Relaxed structures from a DFT study of gaseous Zn(iPr); name: isopropylzinc

They can include metastable forms and fragments. An ion may have rearranged or come apart. Learned potentials proposed many of the starting structures.

The neutral form of Zn(iPr) (3 C, 7 H and 1 Zn atoms, doublet), relaxed in ωB97X-D3(BJ):
11
pbc="F F F"
Zn -0.171 -1.317 2.031
C -0.781 1.003 0.273
C -0.319 -0.444 0.147
C 1.004 -0.571 -0.598
H -0.056 1.61 0.826
H -0.894 1.464 -0.718
H -1.743 1.088 0.786
H -1.09 -1.043 -0.349
H 1.318 -1.613 -0.709
H 0.926 -0.142 -1.606
H 1.808 -0.035 -0.084

The cation of Zn(iPr) (3 C, 7 H and 1 Zn atoms, charge +1, singlet), relaxed in ωB97X-D3(BJ):
11
pbc="F F F"
Zn -0.112 -1.244 2.007
C -0.796 1.006 0.287
C -0.302 -0.411 0.115
C 1.021 -0.578 -0.593
H -0.055 1.653 0.759
H -0.973 1.398 -0.724
H -1.74 1.071 0.829
H -1.073 -1.092 -0.252
H 1.344 -1.617 -0.665
H 0.873 -0.211 -1.618
H 1.814 0.024 -0.146

The anion of Zn(iPr) (3 C, 7 H and 1 Zn atoms, charge -1, singlet), relaxed in ωB97X-D3(BJ):
11
pbc="F F F"
Zn 1.666 0 -1.924
C 0.287 1.098 0.609
C -0.046 0.175 -0.557
C -0.472 -1.198 -0.048
H -0.532 1.195 1.349
H 0.537 2.111 0.269
H 1.162 0.73 1.166
H -0.873 0.615 -1.137
H -0.776 -1.86 -0.869
H -1.312 -1.164 0.673
H 0.358 -1.701 0.469
